Relaxed structures: amorphous Ge36S33Se31

A learned potential made each cell by melting and quenching, and DFT then relaxed it at 0 K.

A cell of the glass, with its volume free (Ge36S33Se31), relaxed in r2SCAN+rVV10:
100
Lattice="14.2595 0 0 0 14.2595 0 0 0 14.2595" pbc="T T T"
Se 0.776 12.601 0.09
Ge 13.558 3.815 0.434
S 7.574 7.944 0.67
Se 14.232 6.032 0.932
Se 4.363 5.357 1.067
Ge 9.471 6.757 1.134
Se 0.572 2.008 1.272
S 13.538 9.176 1.334
Se 11.46 3.277 1.386
Se 8.296 4.69 1.384
S 8.85 11.536 1.457
S 2.604 10.038 1.592
Ge 6.535 6.22 1.671
Ge 6.746 12.252 1.736
Ge 0.55 10.901 1.775
Se 11.67 13.758 1.795
Ge 11.333 9.762 1.934
Ge 12.735 1.528 2.329
Se 5.903 10.199 2.529
Se 10.819 7.453 2.892
S 6.905 13.979 3.201
Ge 3.746 10.745 3.337
S 5.629 3.049 3.565
S 0.123 11.809 3.738
S 3.42 12.898 3.838
Se 6.235 6.803 3.97
Se 10.069 4.149 4.147
S 2.801 5.618 4.053
Ge 12.406 10.706 4.118
S 12.758 1.414 4.543
Ge 4.876 4.944 4.535
Se 13.586 5.226 4.478
Ge 5.418 13.321 4.724
Ge 12.111 3.477 5.107
Se 3.232 9.417 5.229
Ge 1.387 4.624 5.466
Se 13.253 9.016 5.605
Se 11.353 12.339 5.557
Ge 6.089 2.392 5.668
S 6.456 11.596 5.679
Se 1.719 2.346 5.935
S 9.362 9.052 6.184
S 4.935 0.588 6.283
S 8.118 1.864 6.394
Ge 9.39 3.729 6.363
S 5.2 4.217 6.645
Ge 4.923 10.299 6.644
Ge 11.425 8.799 7.044
S 11.402 3.211 7.229
S 8.388 5.423 7.393
Se 6.027 8.346 7.398
S 1.613 5.429 7.563
S 11.881 6.712 7.598
Ge 12.432 11.958 7.587
Se 0.561 11.651 7.778
Ge 0.505 0.084 7.853
Ge 1.707 3.28 8.136
Ge 8.142 9.235 8.054
Se 3.959 11.65 8.348
Se 12.286 14.123 8.617
Ge 10.052 6.16 8.7
S 7.94 11.367 8.724
Se 11.564 10.231 8.968
S 14.222 2.653 9.336
Se 2.687 7.978 9.29
S 3.373 2.555 9.423
Ge 4.945 4.544 9.497
Se 6.842 2.944 9.675
Se 8.955 7.932 9.864
S 1.716 13.974 9.858
Ge 3.583 10.062 10.057
S 10.841 4.744 10.187
Ge 0.391 12.127 10.298
Ge 6.947 11.306 10.73
Ge 12.1 12.827 10.823
S 6.151 13.401 10.785
Ge 1.445 1.847 11.022
S 5.508 9.655 11.144
Ge 1.889 7.273 11.432
Se 13.83 7.788 11.517
Se 2.03 10.906 11.622
Ge 9.198 5.316 11.679
S 2.321 5.094 11.881
Se 6.058 5.567 11.89
Ge 6.911 3.217 11.987
Se 12.786 0.511 12.24
S 8.376 10.482 12.27
S 13.146 4.094 12.506
S 9.006 3.195 12.656
Ge 6.637 14.098 12.859
S 3.256 8.061 13.023
Se 8.995 0.029 13.115
Ge 4.026 5.957 13.078
Ge 13.07 6.248 13.142
S 5.643 1.823 13.212
Se 10.689 6.907 13.229
Se 11.617 11.297 13.342
Ge 9.333 12.002 13.572
Ge 12.81 13.252 14.055
S 5.533 12.663 14.165

A cell of the glass, with its volume free (Ge36S33Se31), relaxed in r2SCAN+rVV10:
100
Lattice="14.0413 0 0 0 14.0413 0 0 0 14.0413" pbc="T T T"
S 5.438 1.95 0.083
S 10.881 7.533 0.078
S 11.139 11.76 0.102
Se 7.924 4.864 0.23
S 1.758 2.581 0.448
S 6.674 11.665 0.362
S 3.53 13.317 0.518
Ge 13.107 10.395 0.606
Se 2.158 7.114 0.733
S 13.402 4.869 0.854
Ge 3.293 9.224 0.867
Ge 3.467 1.409 1.043
Ge 6.281 3.567 1.326
Ge 1.418 12.738 1.271
Ge 9.145 1.533 1.617
Ge 11.99 6.443 1.643
Se 5.286 8.359 1.837
Se 11.26 2.482 1.919
S 4.687 4.911 2.09
Ge 6.704 10.198 2.087
S 2.054 10.609 2.053
Se 8.948 9.469 2.231
Se 8.806 13.282 2.242
S 7.562 2.57 2.908
Se 10.129 5.626 2.895
Ge 6.163 0.099 2.998
Ge 1.345 6.861 2.957
S 13.272 7.63 3.071
Se 3.586 1.472 3.468
S 5.697 11.585 3.641
Ge 3.597 3.842 3.719
Se 1.341 4.584 3.749
S 12.081 12.423 3.66
Ge 9.024 7.58 3.792
Ge 10.06 13.213 4.229
Se 6.92 6.779 4.387
Se 2.628 8.091 4.547
Se 10.319 1.342 5.132
S 6.586 0.322 5.288
S 4.914 4.335 5.502
S 0.576 11.167 5.486
Se 9.135 11.49 5.535
Ge 6.887 12.203 5.492
S 14.02 0.777 5.637
Ge 13.151 12.809 5.554
S 12.491 4.517 5.903
Se 9.837 8.034 5.954
Se 8.687 4.171 6.438
Se 13.078 8.441 6.441
Ge 1.356 7.99 6.551
Ge 7.815 6.78 6.715
S 1.953 2.829 6.889
Se 5.644 10.956 7.048
Ge 4.072 3.381 7.318
Ge 13.072 6.222 7.254
Ge 10.266 0.637 7.386
Ge 1.378 0.743 7.418
Ge 10.828 4.31 7.361
Ge 1.594 11.286 7.49
Se 11.583 12.544 7.461
Se 3.085 13.136 7.474
S 2.706 9.387 7.712
S 1.214 6.11 7.764
S 8.331 0.186 8.246
Se 5.359 1.555 8.204
Ge 8.058 2.576 8.667
Se 11.014 2.374 8.818
S 11.463 5.917 8.791
Se 9.021 10.172 8.988
Ge 6.757 10.535 9.123
Se 4.336 4.845 9.162
Se 5.481 8.501 9.313
Se 0.219 10.953 9.392
Ge 13.06 12.957 9.396
Se 0.211 0.919 9.495
Ge 4.788 2.755 10.234
Se 8.418 6.002 10.619
Se 6.027 12.068 10.825
S 11.365 12.937 10.831
S 11.212 9.09 11.02
Ge 6.633 7.504 11.056
S 3.166 1.803 11.287
S 6.752 2.684 11.348
Ge 9.614 10.669 11.41
S 0.494 3.745 11.548
S 13.734 7.088 11.863
Ge 7.012 4.78 12.094
S 5.192 6.09 12.059
Se 10.992 4.24 12.264
S 7.51 8.944 12.527
Ge 2.616 3.771 12.611
Ge 13.218 5.098 12.647
Se 3.659 9.795 12.619
Ge 5.914 10.531 12.64
Ge 12.42 8.673 12.875
Ge 12.42 12.967 12.872
Se 0.481 11.839 12.978
S 13.011 1.062 13.056
S 9.16 1.307 13.428
Ge 11.201 2.283 13.561

A cell of the glass, with its volume free (Ge36S33Se31), relaxed in r2SCAN+rVV10:
100
Lattice="14.1569 0 0 0 14.1569 0 0 0 14.1569" pbc="T T T"
S 1.678 1.775 0.137
Se 5.729 7.1 0.438
Ge 5.26 12.718 0.386
S 10.387 4.244 0.615
Ge 2.632 14.027 0.647
Ge 3.532 6.3 0.654
Se 9.716 10.908 0.929
Ge 13.053 12.594 1.009
Ge 10.868 8.89 1.092
S 1.978 7.722 1.298
S 12.486 0.849 1.461
Se 5.159 10.601 1.56
S 13.085 8.884 1.679
Se 13.814 4.378 1.78
Se 1.245 12.494 1.779
S 4.54 0.07 1.868
Ge 0.434 2.018 2.119
Se 3.892 4.414 2.089
S 9.726 7.526 2.492
Ge 2.789 9.227 2.834
S 8.682 3.202 3.487
Ge 12.946 8.973 3.881
Se 9.405 13.639 4.021
S 9.758 4.851 4.08
Ge 4.243 5.668 4.063
Se 7.529 10.105 4.113
Ge 9.51 8.857 4.243
S 3.982 7.852 4.299
S 11.206 10.335 4.301
Se 12.965 13.307 4.538
Se 2.477 0.519 4.658
S 12.704 6.89 4.721
Se 5.501 1.891 4.858
Se 6.471 5.795 4.944
Se 11.805 2.296 4.98
S 0.398 10.022 4.955
Ge 7.128 3.555 5.113
Ge 8.264 12.013 5.272
Se 2.718 4.692 5.659
Ge 0.452 0.285 5.834
Ge 3.386 2.442 5.808
Ge 10.95 0.047 5.875
S 6.426 13.042 5.985
Ge 10.296 3.947 6.066
S 9.407 7.768 6.196
Ge 12.963 11.208 6.283
Se 3.284 10.726 6.353
Se 13.628 2.365 6.533
Ge 11.535 7.207 6.584
S 8.421 3.172 6.968
S 9.616 11.6 7.067
Ge 5.29 11.605 7.246
Se 11.537 5.119 7.696
S 6.393 9.748 7.782
Se 0.41 13.101 7.837
S 2.726 1.867 7.869
Se 5.261 4.555 8.123
Se 12.776 8.587 8.08
Ge 2.461 11.921 8.231
Ge 8.804 13.933 8.312
Ge 8.233 10.646 8.625
Ge 1.765 8.396 8.875
Se 4.431 13.063 8.898
Ge 3.473 3.477 9.274
S 11.859 11.581 9.474
Se 11.003 0.501 9.685
Se 1.571 4.748 9.725
Se 9.116 8.733 9.66
Ge 11.344 9.486 9.829
Se 4.109 7.615 9.871
S 1.738 10.623 9.884
S 7.84 12.412 9.867
Se 6.598 5.115 9.97
S 7.602 1.292 10.525
Ge 4.162 10.048 10.815
S 0.745 7.819 10.931
S 10.033 3.953 10.99
Ge 9.686 1.772 11.182
Se 4.247 2.268 11.172
Ge 6.437 3.118 11.197
Ge 2.449 6.463 11.178
Ge 10.952 12.619 11.403
S 11.906 9.378 11.976
S 6.702 9.771 12.272
S 13.088 2.889 12.486
Se 8.863 6.935 12.554
Se 13.277 13.292 12.556
S 12.771 6.238 12.784
S 3.191 9.385 12.821
Ge 8.543 11.245 12.824
Ge 9.169 4.621 12.945
S 2.746 5.213 13.003
S 3.643 13.07 13.02
Ge 11.075 7.627 13.141
S 9.998 0.984 13.242
Ge 12.247 1.085 13.42
Se 7.084 3.585 13.428
Ge 5.175 9.243 13.772
Se 7.438 13.215 13.913
Ge 12.499 4.415 14.039

A cell of the glass, with its volume free (Ge36S33Se31), relaxed in r2SCAN+rVV10:
100
Lattice="14.2618 0 0 0 14.2618 0 0 0 14.2618" pbc="T T T"
S 1.706 7.78 0.064
S 2.341 0.618 0.259
Se 5.056 12.712 0.62
Ge 3.8 8.397 0.711
S 9.354 13.269 0.78
Se 5.194 6.511 1.07
Se 11.738 10.318 1.131
Ge 1.485 13.022 1.244
Ge 8.276 2.801 1.347
S 4.178 3.231 1.255
Se 13.5 13.804 1.305
Se 10.557 2.375 1.476
Se 7.036 0.781 1.832
S 12.896 6.788 1.955
Ge 0.841 7.396 2.069
S 4.204 9.83 2.318
Ge 3.943 5.092 2.508
Ge 5.022 1.752 2.693
Se 1.608 5.301 2.84
Se 8.484 9.578 2.771
Se 7.703 4.461 2.919
Ge 10.56 10.558 3.165
S 2.449 12.667 3.2
Se 0.954 9.16 3.536
S 1.684 2.062 3.57
Ge 3.222 0.414 3.827
Se 12.68 3.086 4.013
Ge 12.277 7.388 3.987
Se 10.379 12.767 4.017
Ge 3.355 8.517 4.115
Ge 6.104 3.27 4.253
S 10.554 6.061 4.581
Se 6.368 12.253 4.553
S 4.611 4.883 4.671
Se 12.009 9.564 4.775
S 6.397 8.217 4.923
Ge 7.456 10.207 4.85
Ge 0.153 1.879 5.15
Se 13.623 13.907 5.22
Ge 12.071 4.743 5.517
S 13.8 6.374 5.548
S 7.332 2.168 5.76
Se 3.207 10.502 5.778
Se 3.736 0.26 6.074
Ge 10.012 12.222 6.297
S 8.95 10.238 6.548
Ge 4.924 12.347 6.593
S 0.394 9.4 6.837
S 0.779 2.841 7.082
Ge 6.079 7.66 7.066
S 9.09 13.908 7.329
S 3.916 7.072 7.357
Ge 13.543 7.595 7.507
S 11.87 11.583 7.493
Ge 13.298 13.26 7.45
S 11.495 4.25 7.573
Se 7.784 6.159 7.562
Ge 3.819 9.29 7.731
Ge 6.424 2.07 7.823
S 4.938 3.732 8.147
Ge 7.311 12.54 8.152
Ge 13.181 2.944 8.295
S 5.976 9.539 8.283
S 11.548 7.997 8.433
S 0.942 12.676 8.44
Se 12.077 0.79 8.651
Ge 0.781 10.458 8.781
Se 5.671 0.133 8.857
Ge 6.704 4.715 9.123
Se 8.182 2.885 9.239
Se 0.358 6.667 9.397
S 2.775 9.924 9.578
Ge 12.899 8.126 10.257
S 8.972 8.787 10.253
Se 13.605 3.494 10.536
S 13.661 10.211 10.491
S 7.667 12.37 10.526
Se 9.775 5.203 10.72
Ge 12.723 1.317 11.04
S 6.085 5.605 11.075
Ge 8.927 10.77 11.295
Ge 9.829 7.326 11.737
S 3.754 12.665 11.651
Se 0.16 14.115 11.723
Se 11.075 11.604 11.918
Se 10.726 1.273 12.152
Ge 7.934 5.098 12.26
Se 12.065 7.74 12.422
Ge 4.466 0.136 13.024
S 4.489 9.326 13.043
Se 7.452 3.061 13.341
Ge 3.699 11.378 13.442
Ge 11.212 3.362 13.53
S 8.52 6.89 13.508
Se 8.028 10.468 13.533
Ge 7.483 13.13 13.579
Ge 0.146 0.932 13.855
Se 13.747 3.153 13.868
Ge 10.169 11.482 14.091
S 1.568 11.242 14.193

A cell of the glass, with its volume free (Ge36S33Se31), relaxed in r2SCAN+rVV10:
100
Lattice="14.3355 0 0 0 14.3355 0 0 0 14.3355" pbc="T T T"
S 2.073 6.24 0.097
S 7.022 0.059 0.234
S 12.685 11.676 0.208
S 3.679 0.768 0.402
Ge 5.072 13.34 0.566
Ge 0.247 2.847 0.708
S 13.228 1.089 0.976
Ge 3.231 4.699 1.238
Se 13.361 4.792 1.214
Se 9.558 2.191 1.457
S 1.534 12.452 1.556
Se 8.007 5.544 1.802
Ge 5.946 6.754 1.753
Ge 8.51 0.074 1.944
Se 9.995 12.591 1.873
Se 1.971 3.03 2.369
S 5.174 12.496 2.62
Se 6.787 8.798 2.725
S 4.334 5.735 2.92
S 10.682 8.242 2.976
Ge 3.084 11.792 2.982
Se 3.205 9.411 3.104
Ge 8.717 7.346 3.174
S 13.739 0.021 4.029
Ge 11.423 0.11 4.095
Se 13.945 10.586 4.076
Se 7.798 0.246 4.186
Se 8.432 10.707 4.396
Ge 1.493 9.319 4.738
S 2.564 12.933 4.807
S 0.773 7.237 4.942
Ge 0.329 12.635 5.01
Ge 10.359 9.096 5.188
Ge 6.69 9.138 5.333
Se 8.517 7.23 5.559
Ge 8.746 12.814 5.608
S 11.006 12.832 5.637
Se 0.319 3.636 5.709
Se 3.999 3.781 5.914
S 10.987 3.12 5.992
S 7.568 3.415 6.074
S 12.119 6.365 6.549
Se 2.641 9.892 6.734
Ge 14.033 7.485 6.91
Ge 12.699 4.223 6.951
Ge 2.128 3.015 7.168
S 14.238 12.744 7.189
S 2.428 0.799 7.422
Ge 5.777 3.178 7.383
Ge 9.305 3.23 7.495
S 13.325 9.49 7.602
S 5.824 11.402 7.694
Ge 0.795 10.812 7.845
Ge 7.682 12.853 7.969
Se 5.696 1.005 8.322
S 6.376 7.875 8.454
Se 9.595 1.169 8.643
Se 0.957 6.503 8.629
Se 9.097 10.788 8.811
Se 9.357 5.108 8.93
S 5.518 4.7 8.991
Ge 6.857 9.999 9.038
S 12.69 3.778 9.113
Se 2.058 3.575 9.467
Ge 2.027 1.219 9.576
Ge 13.316 5.812 9.837
Se 2.03 11.441 9.809
Ge 7.537 1.123 9.879
S 14.289 0.54 10.066
Se 11.693 7.467 10.061
Ge 7.407 4.595 10.162
Ge 5.927 7.637 10.633
Ge 9.604 12.615 10.716
S 12.792 11.767 10.806
Ge 0.365 12.81 10.762
S 3.578 0.456 11.016
Se 3.645 6.983 10.989
Se 7.269 13.478 11.1
S 6.304 9.763 11.206
S 7.46 2.753 11.41
S 7.322 6.231 11.684
Se 14.264 5.392 11.98
Ge 12.905 7.932 12.187
S 9.579 11.176 12.601
S 11.305 3.295 12.685
Ge 12.937 10.397 12.689
S 10.815 0.097 12.817
Se 1.185 2.735 12.831
Ge 2.435 0.718 12.913
S 0.877 13.327 12.965
Se 0.97 9.639 13.103
Ge 3.966 6.319 13.223
Se 4.366 11.679 13.327
Ge 12.344 5.107 13.46
Se 11.132 7.071 13.685
Se 4.82 4.175 13.859
Ge 2.053 11.551 13.917
Ge 10.725 12.507 13.945
Se 5.343 7.981 14.168
Ge 11.31 1.712 14.269

A cell of the glass, with its volume free (Ge36S33Se31), relaxed in r2SCAN+rVV10:
100
Lattice="14.0923 0 0 0 14.0923 0 0 0 14.0923" pbc="T T T"
Ge 12.185 10.56 0.199
Ge 1.591 10.943 0.175
Ge 5.192 11.174 0.241
S 3.475 5.072 0.342
Ge 1.811 13.37 0.252
Ge 12.226 3.636 0.425
Ge 12.496 0.066 0.692
S 6.959 9.962 0.786
Se 6.849 4.379 1.121
S 5.84 13.105 1.203
Se 3.413 10.065 1.39
S 10.336 10.539 1.438
S 0.033 4.084 1.531
Ge 9.987 8.337 1.642
S 0.366 0.148 1.736
Se 13.985 10.222 1.666
Ge 3.817 13.808 1.678
Ge 9.513 1.587 1.937
S 11.906 7.173 1.876
Se 10.502 3.754 2.059
S 5.404 7.009 2.423
Se 3.928 2.049 2.482
Se 11.075 14.013 2.584
Ge 6.259 3.031 2.949
S 8.967 8.165 3.62
Se 7.861 1.476 3.692
S 8.342 11.938 3.75
Se 3.163 12.887 3.797
Ge 4.568 5.939 3.981
Se 5.743 9.973 3.994
S 2.333 5.521 4.094
Ge 2.995 1.01 4.544
Ge 9.186 10.136 4.672
S 5.741 4.146 4.775
S 1.916 9.331 4.835
Se 0.886 2.043 4.915
Ge 6.574 11.908 5.342
Ge 4.096 9.234 5.417
S 11.115 10.512 5.758
S 12.907 7.069 5.949
S 10.764 2.746 6.086
S 4.556 7.052 6.087
S 9.434 6.058 6.247
Ge 2.312 6.392 6.156
Se 1.011 12.592 6.205
S 3.904 1.329 6.541
Se 7.818 9.861 6.675
Ge 1.673 10.413 6.821
S 12.146 13.712 6.79
Se 8.499 0.147 7.023
Ge 1.964 2.396 6.997
Ge 11.219 6.838 7.372
Ge 10.643 1.06 7.534
Ge 9.844 4.242 7.459
Se 3.933 10.277 7.503
Ge 0.385 7.248 7.598
Ge 9.975 10.339 7.696
Se 2.676 4.533 7.856
Ge 13.986 13.614 8.047
S 0.26 9.455 8.199
S 7.971 3.556 8.448
Se 0.738 1.611 8.841
Se 11.578 5.026 8.881
Se 10.704 8.496 8.967
Se 6.23 11.921 9.013
Ge 8.175 13.187 9.102
S 6.413 7.282 9.314
Se 10.119 11.88 9.504
S 2.965 12.473 9.497
Ge 1.004 5.578 9.589
Se 11.032 1.708 9.805
S 13.511 12.537 9.921
Se 2.662 7.367 10.011
Ge 8.799 2.437 10.205
Ge 5.852 9.47 10.403
Ge 4.84 6.581 10.625
S 7.638 0.605 10.691
Ge 4.829 13.204 10.81
S 5.019 4.37 10.885
Ge 1.394 12.39 11.008
S 7.962 9.76 11.406
Se 8.504 3.937 12.023
Se 1.473 3.519 12.093
Se 1.109 10.286 12.054
S 1.667 0.135 12.31
S 4.444 11.327 12.291
Ge 3.788 3.766 12.631
Se 11.868 8.946 12.563
Se 11.941 5.146 12.7
Se 5.053 7.733 12.751
Se 5.016 1.752 13.094
Ge 7.261 8.619 13.127
S 12.281 12.54 13.235
S 12.218 1.745 13.334
Ge 7.215 2.656 13.571
S 0.788 7.131 13.774
Ge 12.64 7.11 13.847
Se 8.583 0.77 14.036
Ge 1.289 4.973 13.981
Se 8.83 7.081 14.067
